Relaxed structures: Fm-3m Ni(100) on P6/mmm LaZn5(11-21)

8 cells of Ni(100) on 1 of LaZn5(11-21), with [010] along [1-213]; the film is strained by +1.5% and −4.5% in the plane and +1.6% along its normal. The learned potential PET-MAD placed the film on the substrate, for up to three pairs of terminations. DFT then relaxed up to 6 Å on each side of the interface, with the rest of the substrate held and the rest of the film rigid, and the same atoms of each slab alone.

The interface (La6Ni56Zn30), relaxed in r2SCAN+rVV10:
92
Lattice="6.8383 0 0 -0.4188 6.8255 0 0 0 38.4" pbc="T T F"
Zn 3.077 1.483 7.165
Zn 5.119 3.65 7.16
Zn 0.629 2.509 7.33
La 0.441 6.009 7.265
Zn 3.943 6.038 7.331
Zn 2.797 3.796 8.299
Zn 1.721 1.544 9.509
La 5.131 1.602 9.477
Zn 4.979 5.005 9.509
Zn 0.475 3.886 9.553
Zn 2.562 6.107 9.551
Zn 0.218 6.223 10.652
Zn 2.782 0.602 11.773
Zn 0.425 1.75 11.757
La 2.597 3.989 11.774
Zn 5.984 4.008 11.774
Zn 4.696 6.288 11.76
Zn 4.908 1.816 12.876
Zn 2.559 1.881 14.011
Zn 0.209 3.019 14.011
Zn 4.699 4.156 14.011
La 0 6.432 14.011
Zn 3.419 6.432 14.011
Zn 2.334 4.24 15.137
La 4.738 1.973 16.196
Zn 2.131 6.692 16.243
Zn -0.058 4.299 16.287
Zn 4.447 5.472 16.279
Zn 1.252 2.068 16.383
Zn -0.292 6.692 17.181
La 2.14 4.603 18.435
Zn 2.565 1.283 18.696
Zn -0.062 1.767 18.789
Zn 6.007 4.796 18.806
Zn 4.362 6.754 18.783
Zn 4.508 2.928 19.025
Ni 4.388 4.873 20.639
Ni 6.083 6.555 20.593
Ni 1.241 1.434 20.745
Ni 4.656 1.378 20.742
Ni 2.81 3.104 20.732
Ni 6.264 3.144 20.713
Ni 2.59 6.558 20.657
Ni 0.979 4.848 20.753
Ni 6.351 1.416 22.436
Ni 4.532 3.148 22.43
Ni 2.715 4.847 22.423
Ni 6.114 4.865 22.444
Ni 4.335 6.528 22.429
Ni 0.904 6.556 22.433
Ni 2.948 1.414 22.473
Ni 1.113 3.135 22.46
Ni 1.222 1.43 24.192
Ni 4.646 1.43 24.197
Ni 2.826 3.141 24.197
Ni 6.239 3.141 24.187
Ni 1.007 4.846 24.195
Ni 4.428 4.844 24.194
Ni 2.622 6.542 24.194
Ni 6.036 6.551 24.196
Ni 2.931 1.431 25.953
Ni 6.35 1.431 25.953
Ni 1.117 3.137 25.953
Ni 4.536 3.137 25.953
Ni 2.721 4.844 25.953
Ni 6.141 4.844 25.953
Ni 0.907 6.55 25.953
Ni 4.326 6.55 25.953
Ni 1.221 1.431 27.716
Ni 4.641 1.431 27.716
Ni 2.826 3.137 27.716
Ni 6.245 3.137 27.716
Ni 1.012 4.844 27.716
Ni 4.431 4.844 27.716
Ni 2.617 6.55 27.716
Ni 6.036 6.55 27.716
Ni 2.931 1.431 29.479
Ni 6.35 1.431 29.479
Ni 1.117 3.137 29.479
Ni 4.536 3.137 29.479
Ni 2.721 4.844 29.479
Ni 6.141 4.844 29.479
Ni 0.907 6.55 29.479
Ni 4.326 6.55 29.479
Ni 1.221 1.431 31.241
Ni 4.641 1.431 31.241
Ni 2.826 3.137 31.241
Ni 6.245 3.137 31.241
Ni 1.012 4.844 31.241
Ni 4.431 4.844 31.241
Ni 2.617 6.55 31.241
Ni 6.036 6.55 31.241

The strained slab of Fm-3m Ni(100) alone (Ni56), relaxed in r2SCAN+rVV10:
56
Lattice="6.8383 0 0 -0.4188 6.8255 0 0 0 24" pbc="T T F"
Ni 1.22 1.438 6.76
Ni 4.64 1.438 6.76
Ni 2.825 3.145 6.76
Ni 6.245 3.145 6.76
Ni 1.011 4.851 6.76
Ni 4.43 4.851 6.76
Ni 2.616 6.557 6.76
Ni 6.035 6.557 6.76
Ni 2.93 1.438 8.465
Ni 6.349 1.438 8.465
Ni 1.116 3.145 8.465
Ni 4.535 3.145 8.465
Ni 2.721 4.851 8.465
Ni 6.14 4.851 8.465
Ni 0.906 6.557 8.465
Ni 4.326 6.557 8.465
Ni 1.22 1.438 10.238
Ni 4.64 1.438 10.238
Ni 2.825 3.145 10.238
Ni 6.245 3.145 10.238
Ni 1.011 4.851 10.238
Ni 4.43 4.851 10.238
Ni 2.616 6.557 10.238
Ni 6.035 6.557 10.238
Ni 2.93 1.438 12
Ni 6.349 1.438 12
Ni 1.116 3.145 12
Ni 4.535 3.145 12
Ni 2.721 4.851 12
Ni 6.14 4.851 12
Ni 0.906 6.557 12
Ni 4.326 6.557 12
Ni 1.22 1.438 13.763
Ni 4.64 1.438 13.763
Ni 2.825 3.145 13.763
Ni 6.245 3.145 13.763
Ni 1.011 4.851 13.763
Ni 4.43 4.851 13.763
Ni 2.616 6.557 13.763
Ni 6.035 6.557 13.763
Ni 2.93 1.438 15.525
Ni 6.349 1.438 15.525
Ni 1.116 3.145 15.525
Ni 4.535 3.145 15.525
Ni 2.721 4.851 15.525
Ni 6.14 4.851 15.525
Ni 0.906 6.557 15.525
Ni 4.326 6.557 15.525
Ni 1.22 1.438 17.288
Ni 4.64 1.438 17.288
Ni 2.825 3.145 17.288
Ni 6.245 3.145 17.288
Ni 1.011 4.851 17.288
Ni 4.43 4.851 17.288
Ni 2.616 6.557 17.288
Ni 6.035 6.557 17.288

The interface (La6Ni56Zn30), relaxed in r2SCAN+rVV10:
92
Lattice="6.8383 0 0 -0.4188 6.8255 0 0 0 38.4" pbc="T T F"
Zn 2.89 3.696 6.944
La 5.145 1.587 7.615
Zn 0.421 3.9 7.601
Zn 2.548 6.157 7.599
Zn 1.786 1.58 7.674
Zn 4.94 4.93 7.672
Zn 0.221 6.219 8.734
Zn 2.808 0.614 9.92
Zn 0.418 1.73 9.907
Zn 5.973 3.982 9.919
Zn 4.717 6.297 9.908
La 2.544 4.04 9.98
Zn 4.915 1.808 11.037
Zn 2.559 1.881 12.168
Zn 0.209 3.019 12.168
Zn 4.699 4.156 12.168
La 0 6.432 12.168
Zn 3.419 6.432 12.168
Zn 2.349 4.222 13.304
Zn 1.273 2.044 14.417
La 4.697 2.03 14.383
Zn -0.019 4.295 14.443
Zn 4.477 5.425 14.432
Zn 2.139 6.581 14.438
Zn -0.238 6.652 15.507
Zn 4.208 6.711 16.638
Zn 2.301 1.059 16.665
Zn -0.03 2.217 16.674
La 2.109 4.439 16.691
Zn 5.49 4.436 16.755
Zn 4.41 2.241 17.658
La -0.4 6.792 18.8
Zn 3.637 0.118 19.019
Zn 2.106 2.233 19.033
Zn -0.078 3.623 19.01
Zn 3.989 4.212 19.119
Ni 3.826 2.148 20.769
Ni 1.935 3.923 20.757
Ni 2.145 0.459 20.895
Ni 5.534 0.481 20.949
Ni 0.348 2.153 20.908
Ni 5.401 3.869 20.989
Ni 0.16 5.528 20.951
Ni 3.555 5.599 20.971
Ni 0.455 0.457 22.64
Ni 2.07 2.173 22.595
Ni 3.647 3.856 22.624
Ni 1.854 5.573 22.648
Ni 3.847 0.49 22.671
Ni 5.474 2.169 22.651
Ni 0.283 3.848 22.677
Ni 5.261 5.579 22.662
Ni 2.159 0.466 24.401
Ni 5.582 0.461 24.406
Ni 0.358 2.159 24.399
Ni 3.765 2.172 24.404
Ni 1.963 3.867 24.405
Ni 5.375 3.871 24.399
Ni 0.141 5.578 24.404
Ni 3.557 5.58 24.398
Ni 0.456 0.46 26.162
Ni 3.875 0.46 26.162
Ni 2.06 2.166 26.162
Ni 5.48 2.166 26.162
Ni 0.246 3.873 26.162
Ni 3.665 3.873 26.162
Ni 1.851 5.579 26.162
Ni 5.27 5.579 26.162
Ni 2.165 0.46 27.925
Ni 5.584 0.46 27.925
Ni 0.351 2.166 27.925
Ni 3.77 2.166 27.925
Ni 1.956 3.873 27.925
Ni 5.375 3.873 27.925
Ni 0.141 5.579 27.925
Ni 3.561 5.579 27.925
Ni 0.456 0.46 29.687
Ni 3.875 0.46 29.687
Ni 2.06 2.166 29.687
Ni 5.48 2.166 29.687
Ni 0.246 3.873 29.687
Ni 3.665 3.873 29.687
Ni 1.851 5.579 29.687
Ni 5.27 5.579 29.687
Ni 2.165 0.46 31.45
Ni 5.584 0.46 31.45
Ni 0.351 2.166 31.45
Ni 3.77 2.166 31.45
Ni 1.956 3.873 31.45
Ni 5.375 3.873 31.45
Ni 0.141 5.579 31.45
Ni 3.561 5.579 31.45
